Relaxed point defects in TiHf3B8O20 (P1)

Each is one defect in a periodic cell, named by the atoms that it adds and removes. Nearby atoms may have rearranged, and its site needn't be the most stable one. Unless it was free, the lattice is the bulk crystal's, which may come from another functional.

Hf in place of one O atom (B32Hf13O79Ti4, charge +6), loosely relaxed in r2SCAN:
128
Lattice="8.6868 6.8408 -0.0159 -8.7359 6.903 -0.0259 -0.0974 6.845 8.9087" pbc="T T T"
Hf 0.126 0.506 0.233
O 0.945 2.51 0.195
O 5.286 9.638 0.214
B 2.422 2.511 0.306
O 1.001 9.644 0.295
O -3.42 9.686 0.286
O 1.418 12.531 0.426
O -2.855 5.34 0.495
O 1.411 5.308 0.496
O 5.864 5.319 0.54
B -2.373 8.748 0.677
B 2.043 8.689 0.692
B 6.248 8.753 0.713
O -3.004 7.609 1.38
O 1.361 7.562 1.37
O 5.638 7.598 1.35
Hf -0.137 4.253 1.498
B 1.951 6.249 1.506
B -2.39 6.302 1.494
B 6.24 6.31 1.523
Hf 4.349 11.021 1.52
O 3.375 6.212 1.628
O -5.244 6.315 1.587
O -0.964 6.266 1.608
O -5.762 9.185 1.607
Hf -0.065 10.875 1.566
Hf -4.369 11.052 1.621
B 2.154 12.903 1.594
O -0.986 13.325 1.598
O -1.413 2.417 1.65
O -1.394 9.241 1.687
O 3.004 9.188 1.693
O 1.213 5.753 2.741
O -7.887 9.312 2.733
O -3.111 12.696 2.731
O 1.324 12.904 2.712
O -3.092 5.793 2.753
Ti -0.011 7.563 2.939
B -6.452 9.545 2.874
O 0.847 9.544 2.868
O -3.503 9.641 2.899
B 2.279 9.635 2.923
O 5.209 9.664 2.86
B 6.61 9.684 2.943
Ti -4.303 7.591 3.016
Ti 4.223 7.557 2.963
B -2.074 9.662 2.975
O -5.988 10.944 3.025
O 2.73 11.047 2.983
O -1.463 4.155 3.131
O -1.515 11.032 3.081
Ti -0.154 14.551 3.36
B 2.202 5.23 3.723
B -2.161 12.167 3.746
B -2.119 5.317 3.762
B 2.261 12.201 3.784
O -5.868 8.696 3.905
O -1.512 8.762 3.948
O 2.841 8.755 3.922
O 7.15 8.76 3.956
O 3.286 6.149 4.088
O -1.049 6.23 4.11
O 3.354 13.034 4.137
O -1.089 13.079 4.168
O 0.937 7.499 4.649
O -3.471 14.423 4.619
O -3.414 7.536 4.676
O 0.931 14.382 4.787
O -7.279 11.82 4.909
O -2.984 11.813 4.879
O 1.458 11.853 4.929
O 5.835 11.851 4.973
B -2.339 8.428 5.082
B 2.009 8.404 5.051
B -2.414 15.313 5.084
B 2.073 15.284 5.124
O 1.355 9.56 5.723
O 5.737 9.576 5.75
Hf -0.052 6.013 5.845
O -2.97 9.551 5.812
O 1.388 16.41 5.773
B -6.755 10.901 5.914
B -2.493 10.915 5.892
B 1.967 10.874 5.891
B 6.344 10.891 5.929
O -1.052 11 5.941
Hf -4.447 12.968 5.876
O -5.35 10.939 6.025
Hf 4.261 12.901 5.974
Hf -0.102 12.964 6.027
O -1.391 7.869 6.133
O 2.944 7.872 6.064
O 3.364 10.886 6.077
O 7.75 10.898 6.05
O -1.427 14.797 6.112
O 2.97 14.719 6.155
Hf -0.192 9.671 7.138
O 1.175 11.331 7.165
O -7.471 11.402 7.196
O -3.161 11.382 7.165
O 5.653 11.359 7.229
O -3.553 14.383 7.213
O 0.874 7.414 7.301
Hf 4.396 9.483 7.325
O 0.828 14.307 7.322
O 5.201 14.256 7.279
B -6.374 14.357 7.309
B -2.117 7.435 7.366
Hf -4.507 9.538 7.361
B -2.145 14.344 7.385
Hf -0.091 16.369 7.381
O -5.831 13.043 7.504
B 2.241 14.256 7.456
O 2.827 12.906 7.634
O -1.563 13.027 7.554
O 7.332 13.031 7.746
B -6.469 11.927 8.145
B 2.086 11.82 8.241
B -2.204 11.885 8.196
B 6.576 11.801 8.303
O -5.878 15.297 8.28
O -1.593 8.384 8.414
O 2.736 15.207 8.415
O -1.677 15.287 8.383
O -1.109 10.959 8.545
O 2.979 10.689 8.732
O -5.534 11.009 8.669
O -1.09 17.821 8.651

Hf in place of one O atom (B32Hf13O79Ti4, charge +5, atomic moments summing to 0.8 μB), loosely relaxed in r2SCAN:
128
Lattice="8.6868 6.8408 -0.0159 -8.7359 6.903 -0.0259 -0.0974 6.845 8.9087" pbc="T T T"
O 0.948 2.527 0.205
O 5.298 9.634 0.224
Hf 0.117 0.521 0.277
B 2.421 2.527 0.313
O 0.994 9.649 0.294
O -3.415 9.676 0.278
O 1.404 12.527 0.42
O -2.845 5.344 0.498
O 1.418 5.313 0.502
O 5.83 5.307 0.516
B -2.372 8.738 0.673
B 2.036 8.699 0.694
B 6.257 8.732 0.71
O 5.64 7.577 1.338
O -3.014 7.607 1.372
O 1.359 7.569 1.378
Hf -0.093 4.215 1.544
B -2.389 6.308 1.5
B 1.955 6.256 1.51
B 6.226 6.279 1.509
Hf 4.364 11.016 1.524
O 3.377 6.229 1.63
O -5.278 6.345 1.598
O -0.963 6.29 1.634
O -5.767 9.238 1.614
Hf -0.077 10.895 1.567
Hf -4.365 11.051 1.612
B 2.127 12.892 1.598
O -1.02 13.24 1.576
O -1.379 2.359 1.657
O -1.391 9.226 1.688
O 3.004 9.198 1.688
O 1.232 5.751 2.75
O -3.127 12.675 2.724
O 1.305 12.766 2.716
O -3.108 5.799 2.751
O -7.878 9.587 2.782
O 5.212 9.621 2.847
Ti -0.026 7.559 2.936
B -6.462 9.638 2.892
O -3.504 9.622 2.894
O 0.861 9.583 2.867
B 2.293 9.642 2.929
Ti -4.334 7.61 3.012
Ti 4.238 7.562 2.968
B -2.077 9.649 2.969
B 6.614 9.651 2.951
O 2.811 11.021 3.038
O -1.501 4.148 3.099
O -5.895 10.992 3.078
O -1.528 11.017 3.078
Ti -0.135 14.534 3.216
B 2.231 5.254 3.74
B -2.158 12.166 3.745
B -2.134 5.31 3.753
B 2.268 12.17 3.785
O -5.893 8.713 3.883
O -1.514 8.749 3.945
O 2.834 8.739 3.919
O 7.164 8.754 3.947
O -1.05 6.209 4.115
O 3.292 6.189 4.109
O 3.335 13.051 4.135
O -1.102 13.071 4.155
O -3.46 14.419 4.621
O -3.422 7.538 4.674
O 0.927 7.499 4.657
O 0.938 14.374 4.749
O -7.26 11.837 4.924
O -2.987 11.808 4.883
O 1.47 11.839 4.939
O 5.817 11.843 4.96
B -2.342 8.421 5.083
B 2.003 8.4 5.055
B -2.387 15.308 5.07
B 2.035 15.272 5.099
O 1.355 9.556 5.73
O 5.744 9.569 5.741
O -2.969 9.548 5.811
O 1.379 16.414 5.77
Hf -0.051 6.017 5.857
B -6.753 10.898 5.919
B -2.486 10.913 5.894
B 1.967 10.869 5.902
B 6.337 10.888 5.918
O -1.048 10.995 5.938
Hf -4.438 12.973 5.886
O -5.347 10.934 6.039
O 7.744 10.906 6.039
Hf 4.247 12.909 5.968
Hf -0.099 12.986 5.972
O -1.396 7.861 6.132
O 2.942 7.879 6.076
O 3.367 10.881 6.078
O 2.962 14.729 6.146
O -1.42 14.799 6.111
Hf -0.192 9.677 7.155
O 1.18 11.323 7.173
O 5.642 11.347 7.215
O -7.471 11.401 7.2
O -3.15 11.374 7.173
O -3.546 14.376 7.215
O 0.871 7.425 7.324
Hf 4.398 9.477 7.319
O 0.824 14.321 7.313
O 5.192 14.257 7.274
B -6.383 14.364 7.324
B -2.122 7.423 7.364
Hf -4.503 9.537 7.363
B -2.134 14.334 7.382
B 2.234 14.268 7.443
Hf -0.093 16.37 7.376
O -5.835 13.049 7.512
O -1.549 13.019 7.545
O 2.82 12.915 7.623
O 7.307 13.016 7.733
B 2.087 11.826 8.241
B -6.474 11.932 8.153
B -2.181 11.88 8.205
B 6.564 11.793 8.289
O -5.875 15.303 8.295
O -1.603 8.373 8.413
O 2.73 15.215 8.412
O -1.67 15.275 8.383
O -1.102 10.947 8.562
O -1.105 17.813 8.645
O 2.991 10.702 8.721
O -5.529 11.02 8.681

Hf in place of one B atom (B31Hf13O80Ti4, charge +1), loosely relaxed in r2SCAN:
128
Lattice="8.6868 6.8408 -0.0159 -8.7359 6.903 -0.0259 -0.0974 6.845 8.9087" pbc="T T T"
O 1 2.713 0.237
O -3.373 9.698 0.228
O 1.452 5.341 0.334
O 5.325 9.636 0.286
O 0.942 9.652 0.295
O -2.88 5.387 0.467
O 5.824 5.362 0.52
O 1.494 12.187 0.503
B -6.69 8.682 0.628
B 2.01 8.75 0.654
B 6.359 8.723 0.685
B -2.388 8.752 0.677
B 1.812 6.3 1.33
O -7.373 7.578 1.33
O 1.308 7.621 1.263
O -3.162 7.658 1.324
Hf -0.009 4.077 1.433
O 5.698 7.595 1.39
B 6.33 6.288 1.529
B -2.509 6.383 1.459
O -1.126 6.553 1.545
Hf -4.386 11.034 1.485
Hf 4.318 11.036 1.533
Hf -0.026 11.062 1.527
B 1.948 13.136 1.494
O -5.323 6.291 1.646
O -5.701 9.134 1.62
O 2.975 9.252 1.646
O -0.984 13.201 1.618
O -1.346 2.365 1.698
O -1.404 9.224 1.698
O 3.18 6.218 1.821
O 0.811 5.772 2.397
O -3.131 5.821 2.732
O 1.23 12.641 2.737
O -3.101 12.712 2.747
Ti -0.22 7.656 2.777
O -7.826 9.602 2.797
O 0.863 9.62 2.847
Ti -4.446 7.588 2.947
B -6.398 9.573 2.869
B 2.289 9.637 2.912
O 5.273 9.604 2.923
O -3.501 9.686 2.85
Ti -0.034 14.444 2.93
O -1.471 4.208 3.035
B -2.093 9.707 2.953
B 6.711 9.677 2.963
O -5.82 10.878 2.992
Ti 4.543 7.703 3.09
O -1.505 11.042 3.085
O 2.852 10.987 3.094
B -2.11 5.345 3.72
Hf 2.179 5.614 3.748
B 2.217 12.134 3.739
B -2.121 12.198 3.747
O -5.886 8.691 3.894
O 2.887 8.711 3.889
O -1.544 8.774 3.927
O -1.415 15.729 3.942
O -1.066 6.281 4.087
O 3.278 13.048 4.124
O -1.056 13.115 4.125
O 3.786 6.35 4.299
O 1.083 7.368 4.549
O -3.445 7.542 4.65
O 0.918 14.353 4.645
O -3.234 14.495 4.707
O 1.436 11.797 4.918
O 5.841 11.853 4.94
B 2.061 8.372 5.045
O -2.866 11.864 4.959
B -2.385 8.442 5.071
B 1.981 15.256 5.068
B -2.223 15.401 5.112
O -7.492 11.796 5.215
O 1.354 9.488 5.671
O -3.017 9.581 5.739
O 1.317 16.372 5.746
O 5.778 9.589 5.799
B 1.943 10.817 5.864
B -2.392 10.876 5.905
Hf -0.068 12.943 5.928
Hf 4.262 12.94 5.919
Hf -0.221 6.114 5.979
O -5.386 10.923 6.021
O -0.985 10.88 6.022
O 3.36 10.856 5.988
B 6.308 10.907 5.96
O -1.433 7.929 6.13
O 2.988 7.88 6.128
B -6.812 10.834 6.051
O 7.713 10.937 6.11
Hf -4.298 12.976 6.107
O 2.936 14.754 6.102
O -1.336 14.858 6.173
O 1.251 11.252 7.136
O 0.827 7.436 7.223
O -3.118 11.34 7.19
O 5.556 11.367 7.203
Hf -0.087 9.48 7.326
B -6.491 14.301 7.347
O 0.823 14.295 7.267
O 5.14 14.347 7.268
O -3.501 14.414 7.31
O 1.265 18.035 7.33
B -2.148 7.477 7.433
Hf -4.453 9.533 7.379
Hf 4.254 9.51 7.358
B 2.229 14.292 7.376
B -2.081 14.359 7.423
Hf -0.119 16.387 7.406
O -5.91 12.983 7.529
O -1.546 13.009 7.508
O 2.834 12.964 7.505
O 7.138 13.005 7.588
B 2.202 11.811 8.149
B -2.162 11.872 8.22
B -6.495 11.833 8.266
B 6.52 11.85 8.262
O -6.005 15.224 8.344
O -1.634 8.396 8.413
O 2.704 15.247 8.366
O -1.623 15.241 8.45
O -1.114 10.95 8.588
O 3.242 10.917 8.606
O -5.396 10.984 8.645
O -1.16 17.848 8.638

Ti in place of one O atom (B32Hf12O79Ti5, charge +4), loosely relaxed in r2SCAN:
128
Lattice="8.6868 6.8408 -0.0159 -8.7359 6.903 -0.0259 -0.0974 6.845 8.9087" pbc="T T T"
O 0.951 2.526 0.212
O 5.308 9.632 0.22
Ti 0.146 0.475 0.262
B 2.408 2.516 0.322
O 0.996 9.646 0.289
O -3.405 9.681 0.273
O 1.361 12.513 0.415
O -2.855 5.348 0.492
O 1.421 5.308 0.507
O 5.842 5.325 0.498
B -2.365 8.739 0.67
B 2.034 8.695 0.692
B 6.291 8.733 0.703
O 5.649 7.591 1.346
O -3.015 7.608 1.363
O 1.354 7.567 1.371
B -2.396 6.309 1.498
B 1.954 6.256 1.513
B 6.251 6.3 1.49
Hf 4.355 11.014 1.528
O -0.998 13.292 1.539
Hf -0.093 4.2 1.553
O 3.378 6.233 1.628
O -0.971 6.288 1.64
O -5.383 6.476 1.636
O -5.754 9.268 1.615
Hf -0.047 10.926 1.557
Hf -4.357 11.063 1.605
B 1.982 13.072 1.597
O -1.385 2.398 1.661
O -1.379 9.222 1.681
O 3.005 9.191 1.687
O -3.126 5.793 2.742
O -3.103 12.682 2.71
O 1.245 12.697 2.75
O 1.234 5.755 2.755
O -7.87 9.603 2.789
O 5.212 9.62 2.85
Ti -0.041 7.564 2.942
O -3.496 9.643 2.881
O 0.865 9.588 2.863
B 2.296 9.639 2.931
B 6.625 9.643 2.947
B -6.457 9.656 2.891
Ti -4.372 7.616 2.989
Ti 4.257 7.568 2.967
B -2.071 9.655 2.956
O 2.822 11.016 3.037
O -1.5 4.151 3.117
O -5.888 11.005 3.086
O -1.511 11.021 3.062
Ti -0.07 14.491 3.109
B 2.234 5.262 3.747
B -2.139 12.172 3.734
B -2.141 5.31 3.754
B 2.251 12.152 3.774
O -5.892 8.725 3.88
O 2.832 8.737 3.925
O 7.186 8.719 3.913
O -1.521 8.751 3.94
O -1.064 6.218 4.124
O 3.3 6.191 4.111
O -1.083 13.072 4.131
O 3.313 13.051 4.131
O -3.452 14.411 4.615
O -3.428 7.533 4.675
O 0.918 7.501 4.665
O 0.937 14.377 4.716
O -7.258 11.849 4.934
O -2.962 11.818 4.886
O 1.47 11.823 4.95
O 5.808 11.84 4.958
B -2.36 15.294 5.043
B -2.355 8.423 5.082
B 2.001 8.394 5.062
B 2.025 15.273 5.089
O 1.358 9.544 5.748
O 5.758 9.557 5.72
O -2.989 9.554 5.795
O 1.375 16.417 5.766
Hf -0.065 6.027 5.873
B -6.756 10.904 5.927
B -2.471 10.907 5.894
B 1.964 10.859 5.915
B 6.336 10.878 5.907
Hf -4.437 12.966 5.89
O -5.349 10.938 6.048
O 7.744 10.9 6.031
O -1.038 10.967 5.957
Hf 4.25 12.917 5.956
Hf -0.1 12.968 5.95
O -1.392 7.892 6.148
O 2.933 7.859 6.083
O 3.368 10.875 6.079
O 2.957 14.731 6.14
O -1.411 14.786 6.1
Hf -0.181 9.645 7.2
O 1.184 11.316 7.184
O 5.636 11.325 7.209
O -7.475 11.398 7.204
O -3.148 11.371 7.173
O -3.539 14.369 7.209
Hf 4.407 9.479 7.311
O 0.822 14.318 7.295
O 5.197 14.275 7.281
B -6.393 14.363 7.345
B -2.107 7.419 7.386
O 0.865 7.435 7.36
Hf -4.491 9.537 7.365
B -2.127 14.327 7.372
B 2.23 14.267 7.433
Hf -0.096 16.373 7.369
O -1.543 13.012 7.541
O -5.842 13.05 7.538
O 2.821 12.919 7.618
O 7.286 12.986 7.67
B 2.093 11.824 8.242
B -6.497 11.942 8.185
B -2.178 11.875 8.204
B 6.571 11.796 8.269
O -5.868 15.32 8.291
O 2.726 15.215 8.406
O -1.666 15.271 8.374
O -1.571 8.332 8.457
O -1.106 10.941 8.573
O -1.104 17.811 8.638
O 3.004 10.715 8.719
O -5.538 11.028 8.701

Ti in place of one O atom (B32Hf12O79Ti5, charge +6), loosely relaxed in r2SCAN:
128
Lattice="8.6868 6.8408 -0.0159 -8.7359 6.903 -0.0259 -0.0974 6.845 8.9087" pbc="T T T"
Ti 0.054 0.413 0.105
O 0.922 2.383 0.214
O 5.299 9.642 0.204
B 2.4 2.446 0.326
O 1.005 9.638 0.291
O -3.415 9.689 0.282
O 1.393 12.566 0.407
O -2.849 5.339 0.498
O 1.407 5.289 0.507
O 5.872 5.336 0.525
B -2.369 8.748 0.673
B 2.046 8.68 0.691
B 6.264 8.767 0.727
O -3.004 7.611 1.375
O 1.361 7.555 1.365
O 5.642 7.615 1.351
Hf -0.144 4.242 1.527
B 1.95 6.241 1.508
B -2.391 6.305 1.496
B 6.241 6.334 1.495
Hf 4.339 11.029 1.518
O -0.946 13.393 1.492
O 3.377 6.212 1.626
O -5.265 6.323 1.58
O -0.965 6.267 1.622
O -5.768 9.178 1.623
Hf -0.04 10.877 1.558
Hf -4.373 11.053 1.609
B 2.124 12.94 1.577
O -1.432 2.459 1.672
O -1.387 9.238 1.681
O 3.007 9.179 1.696
O 1.221 5.749 2.749
O -3.083 12.712 2.711
O 1.313 12.891 2.708
O -3.103 5.801 2.754
O -7.885 9.414 2.774
Ti -0.014 7.569 2.938
O 0.848 9.537 2.865
B -6.446 9.576 2.89
B 2.281 9.633 2.926
O -3.496 9.656 2.889
O 5.19 9.677 2.871
Ti -4.316 7.596 3.007
Ti 4.221 7.568 2.966
B -2.067 9.672 2.964
B 6.591 9.702 2.951
O -5.951 10.959 3.037
O 2.727 11.043 2.98
O -1.498 11.044 3.064
O -1.477 4.17 3.153
Ti -0.136 14.602 3.312
B 2.218 5.236 3.726
B -2.139 12.186 3.726
B -2.132 5.33 3.769
B 2.249 12.202 3.772
O -5.868 8.709 3.912
O -1.513 8.773 3.944
O 2.838 8.756 3.93
O 7.146 8.768 3.953
O -1.058 6.244 4.116
O 3.295 6.161 4.091
O 3.345 13.037 4.13
O -1.066 13.102 4.119
O -3.472 14.428 4.617
O -3.416 7.543 4.672
O 0.933 7.497 4.656
O 0.922 14.404 4.762
O -7.268 11.819 4.91
O -2.954 11.835 4.875
O 1.457 11.854 4.932
O 5.826 11.861 4.98
B -2.344 8.442 5.077
B 2.004 8.401 5.059
B -2.412 15.314 5.082
B 2.07 15.286 5.123
O 1.352 9.554 5.736
Hf -0.045 6.007 5.831
O -2.979 9.562 5.799
O 5.736 9.576 5.753
O 1.395 16.411 5.785
B -6.748 10.902 5.92
B -2.481 10.92 5.888
B 1.962 10.872 5.897
B 6.339 10.892 5.927
O -1.043 10.992 5.947
Hf -4.436 12.967 5.878
O -5.344 10.942 6.028
O 7.747 10.898 6.043
Hf 4.249 12.905 5.973
Hf -0.106 12.966 6.002
O -1.391 7.892 6.141
O 2.935 7.865 6.074
O 3.362 10.887 6.077
O -1.428 14.791 6.106
O 2.965 14.709 6.152
Hf -0.187 9.659 7.167
O 1.172 11.318 7.173
O -7.474 11.404 7.194
O -3.153 11.384 7.164
O 5.655 11.359 7.228
O -3.55 14.379 7.213
O 0.867 7.382 7.325
Hf 4.385 9.479 7.328
B -6.367 14.341 7.326
O 0.827 14.301 7.308
O 5.204 14.265 7.281
B -2.117 7.444 7.361
Hf -4.508 9.541 7.362
B -2.142 14.338 7.384
Hf -0.089 16.368 7.378
O -5.824 13.033 7.506
B 2.239 14.246 7.455
O 2.825 12.896 7.641
O -1.553 13.023 7.554
O 7.335 13.029 7.725
B -6.481 11.933 8.149
B 2.081 11.803 8.248
B -2.192 11.882 8.199
B 6.577 11.788 8.3
O -5.863 15.275 8.287
O -1.568 8.356 8.445
O 2.736 15.202 8.411
O -1.672 15.285 8.378
O -1.101 10.948 8.554
O -1.087 17.82 8.65
O 2.957 10.663 8.737
O -5.549 11.012 8.682

Ti in place of one O atom (B32Hf12O79Ti5, charge +5, atomic moments summing to 0.9 μB), loosely relaxed in r2SCAN:
128
Lattice="8.6868 6.8408 -0.0159 -8.7359 6.903 -0.0259 -0.0974 6.845 8.9087" pbc="T T T"
Ti 0.098 0.478 0.183
O 0.941 2.49 0.211
O 5.302 9.64 0.216
B 2.407 2.495 0.32
O 0.997 9.644 0.289
O -3.413 9.683 0.281
O 1.399 12.514 0.417
O -2.848 5.347 0.498
O 1.413 5.303 0.503
O 5.859 5.327 0.518
B -2.367 8.746 0.675
B 2.037 8.691 0.69
B 6.273 8.744 0.711
O 5.638 7.6 1.349
O -3.005 7.611 1.379
O 1.357 7.563 1.37
Hf -0.108 4.21 1.532
B -2.386 6.307 1.501
B 1.951 6.25 1.509
B 6.253 6.316 1.498
Hf 4.349 11.023 1.518
O -0.98 13.342 1.55
O 3.376 6.222 1.627
O -0.962 6.279 1.633
O -5.283 6.352 1.59
O -5.763 9.216 1.619
Hf -0.049 10.91 1.55
Hf -4.365 11.057 1.606
B 2.107 12.932 1.574
O -1.406 2.414 1.67
O -1.384 9.238 1.683
O 3.004 9.191 1.688
O 1.226 5.751 2.749
O -3.1 12.695 2.714
O 1.302 12.82 2.715
O -3.104 5.797 2.752
O -7.882 9.484 2.777
Ti -0.024 7.566 2.942
B -6.455 9.605 2.889
O -3.495 9.647 2.89
O 0.854 9.573 2.86
B 2.285 9.641 2.926
O 5.203 9.649 2.861
B 6.606 9.675 2.949
Ti -4.329 7.602 3.007
Ti 4.233 7.565 2.961
B -2.066 9.665 2.964
O 2.778 11.032 3.013
O -1.483 4.156 3.134
O -5.928 10.976 3.058
O -1.505 11.035 3.069
Ti -0.146 14.552 3.218
B 2.222 5.247 3.735
B -2.147 12.178 3.732
B -2.129 5.318 3.764
B 2.256 12.187 3.772
O -5.88 8.711 3.895
O 2.832 8.745 3.921
O 7.159 8.744 3.939
O -1.511 8.764 3.944
O -1.055 6.228 4.124
O 3.294 6.173 4.099
O 3.338 13.047 4.13
O -1.08 13.091 4.133
O -3.465 14.419 4.617
O -3.416 7.541 4.673
O 0.926 7.501 4.66
O 0.912 14.398 4.724
O -7.268 11.833 4.92
O -2.961 11.826 4.883
O 1.463 11.85 4.936
O 5.819 11.85 4.97
B -2.341 8.434 5.084
B 2.003 8.402 5.058
B -2.396 15.302 5.071
B 2.04 15.279 5.1
O 1.353 9.556 5.733
O 5.742 9.567 5.737
O -2.979 9.559 5.799
O 1.381 16.413 5.77
Hf -0.054 6.023 5.865
B -6.754 10.902 5.919
B -2.475 10.915 5.893
B 1.962 10.872 5.901
B 6.336 10.885 5.92
Hf -4.445 12.97 5.885
O -5.347 10.938 6.034
O 7.744 10.896 6.039
O -1.04 10.984 5.953
Hf 4.249 12.911 5.969
Hf -0.1 12.97 5.985
O -1.391 7.889 6.146
O 2.936 7.87 6.076
O 3.363 10.885 6.075
O 2.953 14.715 6.141
O -1.424 14.789 6.106
Hf -0.179 9.646 7.186
O 1.178 11.322 7.174
O 5.639 11.339 7.22
O -7.475 11.398 7.195
O -3.15 11.377 7.17
O -3.547 14.373 7.214
O 0.867 7.424 7.337
Hf 4.391 9.479 7.322
O 0.823 14.308 7.3
O 5.197 14.268 7.277
B -6.385 14.357 7.335
B -2.114 7.425 7.378
Hf -4.5 9.538 7.366
B -2.137 14.333 7.383
B 2.234 14.257 7.441
Hf -0.091 16.37 7.376
O -5.84 13.043 7.516
O -1.548 13.018 7.55
O 2.825 12.909 7.63
O 7.301 13.001 7.696
B 2.087 11.816 8.243
B -6.489 11.933 8.164
B -2.185 11.879 8.204
B 6.573 11.799 8.282
O -5.868 15.3 8.291
O -1.584 8.35 8.449
O 2.728 15.209 8.406
O -1.671 15.278 8.379
O -1.105 10.945 8.564
O -1.099 17.813 8.64
O 2.986 10.694 8.727
O -5.535 11.014 8.678

Ti in place of one O atom (B32Hf12O79Ti5, charge +3, atomic moments summing to 0.9 μB), loosely relaxed in r2SCAN:
128
Lattice="8.6868 6.8408 -0.0159 -8.7359 6.903 -0.0259 -0.0974 6.845 8.9087" pbc="T T T"
O 0.967 2.559 0.211
O 5.299 9.627 0.221
Ti 0.201 0.388 0.288
B 2.409 2.524 0.319
O 0.993 9.637 0.286
O -3.398 9.68 0.271
O 1.365 12.422 0.432
O -2.854 5.347 0.492
O 1.426 5.312 0.505
O 5.841 5.328 0.498
B -2.36 8.736 0.67
B 2.032 8.691 0.69
B 6.305 8.739 0.698
O -3.016 7.605 1.354
O 1.354 7.566 1.372
O 5.667 7.593 1.361
Hf -0.087 4.185 1.546
B -2.397 6.309 1.498
B 1.956 6.256 1.514
B 6.26 6.293 1.498
Hf 4.338 11.02 1.525
O 3.381 6.239 1.63
O -0.972 6.295 1.644
O -5.742 9.288 1.613
Hf -0.028 10.941 1.558
Hf -4.356 11.065 1.599
B 1.887 13.212 1.588
O -1 13.257 1.564
O -1.413 2.441 1.66
O -5.42 6.511 1.661
O -1.374 9.214 1.682
O 3.002 9.19 1.685
O -3.126 5.792 2.739
O -3.108 12.674 2.714
O 1.238 5.757 2.756
O -7.868 9.624 2.774
O 1.216 12.665 2.764
Ti -0.047 7.567 2.941
O 0.866 9.585 2.864
B 2.297 9.637 2.931
O 5.201 9.63 2.858
B -6.46 9.664 2.884
O -3.494 9.651 2.872
B 6.621 9.651 2.948
Ti -4.411 7.599 2.963
Ti 4.27 7.57 2.967
B -2.071 9.653 2.952
O 2.822 11.011 3.037
O -1.495 4.158 3.134
O -5.88 11.009 3.094
O -1.508 11.016 3.062
Ti -0.054 14.453 3.07
B 2.236 5.266 3.749
B -2.138 12.165 3.74
B -2.138 5.313 3.755
B 2.234 12.148 3.759
O -5.902 8.724 3.872
O -1.528 8.746 3.939
O 2.835 8.733 3.923
O 7.184 8.717 3.902
O -1.062 6.225 4.128
O 3.303 6.192 4.114
O 3.302 13.046 4.13
O -1.093 13.061 4.148
O -3.451 14.411 4.617
O -3.436 7.526 4.677
O 0.92 7.503 4.659
O 0.943 14.366 4.724
O -2.966 11.809 4.889
O 1.47 11.812 4.949
O -7.259 11.855 4.936
O 5.809 11.844 4.959
B -2.35 15.296 5.033
B -2.366 8.415 5.081
B 2.004 8.393 5.062
B 2.012 15.266 5.081
O 1.364 9.541 5.748
O 5.761 9.559 5.718
O -2.994 9.55 5.793
O 1.37 16.419 5.758
Hf -0.06 6.043 5.89
B -6.759 10.904 5.925
B -2.465 10.899 5.896
B 1.967 10.856 5.916
B 6.338 10.881 5.907
Hf -4.444 12.962 5.897
Hf -0.089 12.966 5.939
O -5.351 10.939 6.044
O 7.745 10.906 6.031
O -1.036 10.951 5.964
Hf 4.252 12.929 5.951
O -1.395 7.891 6.149
O 2.942 7.853 6.078
O 3.373 10.875 6.075
O 2.957 14.74 6.14
O -1.408 14.792 6.099
Hf -0.167 9.62 7.229
O 1.19 11.314 7.183
O 5.639 11.327 7.208
O -3.147 11.368 7.173
O -3.537 14.37 7.207
O 1.213 18.23 7.184
O 0.872 7.457 7.335
Hf 4.404 9.487 7.313
O 0.822 14.321 7.298
O 5.2 14.275 7.288
B -6.397 14.367 7.347
B -2.1 7.429 7.403
Hf -4.49 9.532 7.368
B -2.124 14.327 7.367
B 2.23 14.27 7.429
Hf -0.092 16.376 7.37
O -1.543 13.012 7.535
O 2.821 12.923 7.611
O -5.851 13.049 7.551
O 7.289 12.987 7.672
B 2.098 11.825 8.24
B -6.508 11.931 8.204
B -2.175 11.874 8.202
B 6.575 11.8 8.27
O -5.862 15.333 8.28
O 2.727 15.211 8.407
O -1.663 15.27 8.37
O -1.566 8.344 8.459
O -1.105 10.947 8.568
O -1.107 17.807 8.641
O 3.019 10.727 8.713
O -5.525 11.016 8.687
